Crystal record: Ag2AlInSTe3 (P1)

Ag2AlInSTe3 was built from Ag2Ga2STe3 (C2; itself a constructed crystal) by replacing 50% of the Ga by Al in an ordered pattern, then replacing Ga by In.

Method
Structure relaxed by HSE06 in the program VASP. Relaxed separately: r2SCAN (VASP) and the machine-learned potential MACE-MPA-0.

Computing times, on virtual CPUs of a shared Intel Xeon server
Method | k-points | One run
HSE06 (VASP) | 3×3×3 | 6 min on 12 CPUs
r2SCAN (VASP) | 5×5×5 | 4.7 min on 2 CPUs
revTPSS (VASP) | 5×5×5 | 7.8 min on 2 CPUs
HLE17 (VASP) | 5×5×5 | 5.2 min on 2 CPUs
SOGGA11-X (VASP) | 3×3×3 | 3.8 min on 12 CPUs
MACE-MPA-0 | n/a | under 1 s on 1 CPU
One run is the wall time to compute the 8-atom cell from scratch, at fixed geometry with those k-points, plus any analysis of its bands, orbitals and charges, which differs between methods. Semilocal runs correct the energies, forces and stresses of HSE06 (VASP) for a coarse k-mesh, and a single run's time leaves them out.

Spin-orbit coupling is left out of the properties listed below, though the crystal holds Te. The formation energy's elemental references include the S8 molecule. The HSE06 k-mesh is coarse, which can put its gap about 0.05 eV off.

Structure
The crystal is triclinic, P1 (No. 1), with a = 6.256 Å, b = 6.349 Å, c = 7.405 Å, α = 115.0°, β = 113.7°, γ = 90.1°. Its sites are S (0.494, 0.749, 0.012); Al (0.384, 0.659, 0.233); In (0.614, 0.413, 0.757); Ag (0.842, 0.120, 0.235), (0.158, 0.889, 0.776); Te (0.019, 0.298, 0.012), (0.251, 0.007, 0.487), (0.737, 0.538, 0.488).

Properties
Band gap (eV): HSE06 gives 1.58, r2SCAN gives 1.11
Formation energy (eV/atom): HSE06 gives −0.504, r2SCAN gives −0.474, MACE-MPA-0 gives −0.404
Volume per atom (Å³): HSE06 gives 29.84, r2SCAN gives 29.69, MACE-MPA-0 gives 30.72
Bulk modulus (GPa): MACE-MPA-0 gives 40

In HSE06 the gap is direct; the valence edge is mainly Te p and Ag d. SOGGA11-X typically makes a semiconductor's gap 1.6 eV too wide. The hybrid SOGGA11-X in the program VASP disagrees on the band gap, giving 3.24 eV. PBEsol in the program VASP disagrees on the band gap, giving 0.60 eV.

Stability
At 0 K, MACE-MPA-0 finds no imaginary vibration in a supercell of 64 atoms.